Relaxed surfaces of LaBa7O8 (Fm-3m)

Miller indices refer to the conventional cell with roughly a = 11.0 Å. A slab's termination, or an adsorbate's site, needn't be the most stable one. Unless it was free, the lattice is the bulk crystal's, which may come from another functional.

A (100) slab with Ba4O4 beyond the crystal's formula (18 Ba, 2 La and 20 O atoms), relaxed in r2SCAN+rVV10:
40
Lattice="7.7169 0 0 0 7.7169 0 0 0 27.0963" pbc="T T F"
Ba 1.932 1.932 8.012
Ba 5.785 1.932 8.012
Ba 1.932 5.785 8.012
Ba 5.785 5.785 8.012
O 3.858 0 8.221
O 0 3.858 8.221
O 0 0 8.376
O 3.858 3.858 8.451
O 2.055 2.055 10.731
O 5.662 2.055 10.731
O 2.055 5.662 10.731
O 5.662 5.662 10.731
Ba 0 0 10.833
Ba 3.858 0 10.799
Ba 0 3.858 10.799
La 3.858 3.858 10.783
O 3.858 3.858 13.325
O 3.858 0 13.548
Ba 1.929 1.929 13.548
Ba 5.788 1.929 13.548
O 0 3.858 13.548
Ba 1.929 5.788 13.548
Ba 5.788 5.788 13.548
O 0 0 13.772
La 0 0 16.313
Ba 3.858 0 16.297
Ba 0 3.858 16.297
Ba 3.858 3.858 16.263
O 1.803 1.803 16.365
O 5.914 1.803 16.365
O 1.803 5.914 16.365
O 5.914 5.914 16.365
O 0 0 18.645
O 3.858 3.858 18.721
O 3.858 0 18.875
O 0 3.858 18.875
Ba 1.927 1.927 19.085
Ba 5.79 1.927 19.085
Ba 1.927 5.79 19.085
Ba 5.79 5.79 19.085

A (100) slab with Ba8O6 beyond the crystal's formula (36 Ba, 4 La and 38 O atoms), relaxed in r2SCAN+rVV10:
78
Lattice="7.7169 0 0 0 15.4338 0 0 0 27.0963" pbc="T T F"
Ba 2.011 1.805 7.996
Ba 5.706 1.805 7.996
Ba 2.013 5.914 8.01
Ba 5.704 5.914 8.01
Ba 1.92 13.458 8.04
Ba 5.796 13.458 8.04
Ba 1.92 9.684 8.053
Ba 5.797 9.684 8.053
O 3.858 0.012 8.187
O 3.858 7.706 8.239
O 0 11.57 8.241
O 3.858 3.865 8.434
O 0 7.725 8.372
O 0 15.426 8.358
O 3.858 11.573 8.464
O 2.04 2.055 10.678
O 5.677 2.055 10.678
O 2.045 5.664 10.697
O 5.672 5.664 10.697
O 2.061 9.769 10.743
O 5.656 9.769 10.743
O 2.06 13.374 10.725
O 5.657 13.374 10.725
Ba 0 0 10.842
Ba 0 3.856 10.848
La 3.858 3.862 10.752
Ba 0 11.573 10.844
La 3.858 11.572 10.812
Ba 3.858 15.413 10.829
Ba 0 7.712 10.856
Ba 3.858 7.736 10.867
O 3.858 3.86 13.304
O 3.858 11.573 13.327
O 3.858 0.003 13.526
Ba 1.941 1.926 13.529
Ba 5.776 1.926 13.529
O 0 3.863 13.452
Ba 1.929 5.788 13.548
Ba 5.788 5.788 13.548
Ba 1.929 13.505 13.548
Ba 5.788 13.505 13.548
O 3.858 7.713 13.645
Ba 1.918 9.649 13.568
Ba 5.799 9.649 13.568
O 0 11.572 13.571
O 0 0.002 13.769
O 0 7.715 13.792
Ba 0 3.839 16.229
Ba 3.858 3.863 16.24
Ba 3.858 7.719 16.248
La 0 0.004 16.284
Ba 3.858 0.003 16.252
La 0 7.714 16.344
Ba 0 11.596 16.267
Ba 3.858 11.576 16.254
O 1.797 1.806 16.353
O 5.92 1.806 16.353
O 1.814 5.911 16.399
O 5.903 5.911 16.399
O 1.818 9.521 16.418
O 5.899 9.521 16.418
O 1.799 13.635 16.372
O 5.918 13.635 16.372
O 0 0.002 18.632
O 3.858 3.851 18.724
O 0 7.71 18.663
O 3.858 11.584 18.738
O 3.858 0.005 18.855
O 0 3.869 18.857
O 0 11.563 18.909
Ba 1.938 1.891 19.043
Ba 5.779 1.891 19.043
Ba 1.845 5.662 19.087
Ba 5.872 5.662 19.087
Ba 1.847 9.77 19.1
Ba 5.87 9.77 19.1
Ba 1.938 13.551 19.057
Ba 5.779 13.551 19.057

A (100) slab with Ba10O8 beyond the crystal's formula (38 Ba, 4 La and 40 O atoms), relaxed in r2SCAN+rVV10:
82
Lattice="7.7169 0 0 0 15.4338 0 0 0 32.17" pbc="T T F"
Ba 3.858 7.692 7.647
O 3.858 7.709 9.985
Ba 1.939 1.926 10.573
Ba 5.778 1.926 10.573
Ba 1.867 5.712 10.588
Ba 5.85 5.712 10.588
Ba 1.868 9.718 10.568
Ba 5.849 9.718 10.568
Ba 1.94 13.514 10.559
Ba 5.777 13.514 10.559
O 3.858 0.004 10.758
O 0 3.854 10.813
O 0 11.578 10.756
O 0 15.432 10.895
O 3.858 3.846 11.021
O 0 7.72 10.954
O 3.858 11.588 11.014
O 2.04 2.054 13.278
O 5.677 2.054 13.278
La 3.858 3.852 13.344
O 2.07 5.675 13.27
O 5.647 5.675 13.27
Ba 3.858 7.716 13.321
O 2.079 9.756 13.257
O 5.638 9.756 13.257
La 3.858 11.581 13.33
O 2.048 13.381 13.265
O 5.669 13.381 13.265
Ba 0 0.001 13.376
Ba 3.858 0.001 13.354
Ba 0 3.846 13.403
Ba 0 7.717 13.404
Ba 0 11.587 13.361
O 3.858 3.851 15.854
O 3.858 7.719 15.932
O 3.858 11.582 15.87
Ba 1.93 1.922 16.1
Ba 5.787 1.922 16.1
Ba 1.929 5.788 16.085
Ba 5.788 5.788 16.085
Ba 1.929 9.653 16.07
Ba 5.788 9.653 16.07
O 0 11.577 16.075
Ba 1.929 13.505 16.085
Ba 5.788 13.505 16.085
O 3.858 15.432 16.095
O 0 3.856 16.238
O 0 7.725 16.316
O 0 15.427 16.3
Ba 0 3.86 18.849
Ba 3.858 3.858 18.766
La 0 7.723 18.826
Ba 3.858 7.729 18.767
Ba 0 11.575 18.816
Ba 3.858 11.574 18.794
La 0 15.428 18.84
Ba 3.858 15.422 18.809
O 1.78 1.819 18.913
O 5.937 1.819 18.913
O 1.788 5.9 18.9
O 5.929 5.9 18.9
O 1.818 9.521 18.892
O 5.899 9.521 18.892
O 1.81 13.628 18.905
O 5.907 13.628 18.905
O 0 7.729 21.149
O 3.858 3.856 21.216
O 0 15.422 21.156
O 3.858 11.577 21.275
O 3.858 7.721 21.357
O 0 11.572 21.412
O 3.858 15.431 21.414
Ba 1.99 1.857 21.602
Ba 5.727 1.857 21.602
Ba 1.991 5.863 21.582
Ba 5.725 5.863 21.582
Ba 1.919 9.65 21.597
Ba 5.797 9.65 21.597
Ba 1.918 13.495 21.611
Ba 5.798 13.495 21.611
O 0 3.867 22.185
Ba 0 3.883 24.523

A (100) slab with Ba4O2 beyond the crystal's formula (18 Ba, 2 La and 18 O atoms), relaxed in r2SCAN+rVV10:
38
Lattice="7.7169 0 0 0 7.7169 0 0 0 27.0963" pbc="T T F"
Ba 1.855 2.001 8.037
Ba 5.862 2.001 8.037
Ba 1.855 5.715 8.037
Ba 5.862 5.715 8.037
O 0 3.858 8.21
O 0 0 8.367
O 3.858 3.858 8.445
O 2.057 2.051 10.701
O 5.66 2.051 10.701
O 2.057 5.666 10.701
O 5.66 5.666 10.701
La 3.858 3.858 10.788
Ba 0 0 10.857
Ba 3.858 0 10.877
Ba 0 3.858 10.886
O 3.858 3.858 13.304
O 3.858 0 13.483
Ba 1.929 1.929 13.548
Ba 5.788 1.929 13.548
Ba 1.929 5.788 13.548
Ba 5.788 5.788 13.548
O 0 3.858 13.614
O 0 0 13.792
Ba 3.858 0 16.21
Ba 0 3.858 16.219
Ba 3.858 3.858 16.24
La 0 0 16.308
O 1.802 1.808 16.395
O 5.915 1.808 16.395
O 1.802 5.909 16.395
O 5.915 5.909 16.395
O 0 0 18.651
O 3.858 3.858 18.729
O 3.858 0 18.887
Ba 2.003 1.857 19.059
Ba 5.714 1.857 19.059
Ba 2.003 5.86 19.059
Ba 5.714 5.86 19.059

A (100) slab with Ba4La2O8 beyond the crystal's formula (32 Ba, 6 La and 40 O atoms), relaxed in r2SCAN+rVV10:
78
Lattice="7.7169 0 0 0 15.4338 0 0 0 26.7134" pbc="T T F"
Ba 0 7.717 7.721
Ba 3.858 0 7.778
Ba 0 3.75 7.769
Ba 3.858 7.717 7.77
Ba 0 11.684 7.769
O 2.261 2.33 8.034
O 5.456 2.33 8.034
O 1.964 5.785 8.034
O 5.753 5.785 8.034
O 1.964 9.649 8.034
O 5.753 9.649 8.034
O 2.261 13.104 8.034
O 5.456 13.104 8.034
La 3.858 3.929 8.05
La 3.858 11.505 8.05
O 3.858 0 10.395
Ba 1.888 1.875 10.546
Ba 5.829 1.875 10.546
O 0 3.82 10.508
O 3.858 3.866 10.514
O 0 11.614 10.508
O 3.858 11.567 10.514
Ba 1.888 13.559 10.546
Ba 5.829 13.559 10.546
Ba 1.897 5.799 10.603
Ba 5.82 5.799 10.603
O 3.858 7.717 10.581
Ba 1.897 9.635 10.603
Ba 5.82 9.635 10.603
O 0 7.717 10.801
O 0 0 11.102
O 1.83 1.828 13.343
O 5.887 1.828 13.343
La 0 7.717 13.332
O 1.83 13.606 13.343
O 5.887 13.606 13.343
La 0 0 13.381
Ba 3.858 0 13.36
Ba 0 3.858 13.357
Ba 3.858 3.858 13.357
O 1.83 5.889 13.37
O 5.887 5.889 13.37
Ba 3.858 7.717 13.354
O 1.83 9.545 13.37
O 5.887 9.545 13.37
Ba 0 11.575 13.357
Ba 3.858 11.575 13.357
O 0 7.717 15.611
O 0 0 15.912
O 3.858 0 16.133
Ba 1.897 1.918 16.11
Ba 5.82 1.918 16.11
Ba 1.897 13.516 16.11
Ba 5.82 13.516 16.11
O 0 3.897 16.206
O 3.858 3.851 16.199
Ba 1.888 5.842 16.168
Ba 5.829 5.842 16.168
Ba 1.888 9.592 16.168
Ba 5.829 9.592 16.168
O 0 11.537 16.206
O 3.858 11.583 16.199
O 3.858 7.717 16.319
O 1.964 1.932 18.68
O 5.753 1.932 18.68
La 3.858 3.788 18.663
O 2.261 5.387 18.679
O 5.456 5.387 18.679
O 2.261 10.047 18.679
O 5.456 10.047 18.679
La 3.858 11.646 18.663
O 1.964 13.502 18.68
O 5.753 13.502 18.68
Ba 3.858 0 18.943
Ba 0 3.967 18.944
Ba 3.858 7.717 18.935
Ba 0 11.466 18.944
Ba 0 0 18.993

A (100) slab with Ba8O4 beyond the crystal's formula (36 Ba, 4 La and 36 O atoms), relaxed in r2SCAN+rVV10:
76
Lattice="7.7169 0 0 0 15.4338 0 0 0 27.0963" pbc="T T F"
Ba 2.01 1.788 8.034
Ba 5.707 1.788 8.034
Ba 2.132 5.802 7.994
Ba 5.585 5.802 7.994
Ba 1.996 9.782 8.011
Ba 5.72 9.782 8.011
Ba 1.912 13.495 8.063
Ba 5.804 13.495 8.063
O 3.858 0.008 8.212
O 3.858 7.709 8.217
O 0 11.567 8.224
O 3.858 3.824 8.448
O 0 15.429 8.386
O 3.858 11.608 8.457
O 2.045 2.054 10.702
O 5.672 2.054 10.702
O 2.073 5.645 10.681
O 5.644 5.645 10.681
O 2.079 9.789 10.716
O 5.638 9.789 10.716
O 2.053 13.384 10.732
O 5.664 13.384 10.732
La 3.858 3.842 10.811
Ba 0 11.549 10.834
La 3.858 11.585 10.832
Ba 0 0.01 10.878
Ba 0 3.87 10.852
Ba 0 7.667 10.905
Ba 3.858 7.738 10.852
Ba 3.858 15.42 10.864
O 3.858 11.588 13.32
O 3.858 3.843 13.368
O 0 3.854 13.455
Ba 1.929 5.788 13.548
Ba 5.788 5.788 13.548
Ba 1.925 9.643 13.543
Ba 5.792 9.643 13.543
Ba 1.929 13.505 13.548
Ba 5.788 13.505 13.548
O 3.858 15.429 13.542
Ba 1.933 1.932 13.553
Ba 5.784 1.932 13.553
O 3.858 7.721 13.641
O 0 11.58 13.554
O 0 7.732 13.729
O 0 15.422 13.777
Ba 0 3.838 16.245
Ba 3.858 3.908 16.191
Ba 3.858 7.705 16.244
Ba 0 11.589 16.232
Ba 3.858 11.565 16.218
Ba 3.858 0.026 16.263
La 0 7.733 16.286
La 0 15.424 16.264
O 1.779 1.786 16.38
O 5.937 1.786 16.38
O 1.786 5.93 16.415
O 5.931 5.93 16.415
O 1.814 9.521 16.394
O 5.903 9.521 16.394
O 1.805 13.625 16.364
O 5.911 13.625 16.364
O 0 7.751 18.648
O 0 15.401 18.639
O 3.858 11.58 18.71
O 3.858 0.008 18.872
O 0 3.867 18.879
O 0 11.567 18.884
Ba 1.946 13.514 19.033
Ba 5.771 13.514 19.033
Ba 1.862 1.793 19.085
Ba 5.855 1.793 19.085
Ba 1.727 5.773 19.103
Ba 5.99 5.773 19.103
Ba 1.849 9.787 19.063
Ba 5.868 9.787 19.063
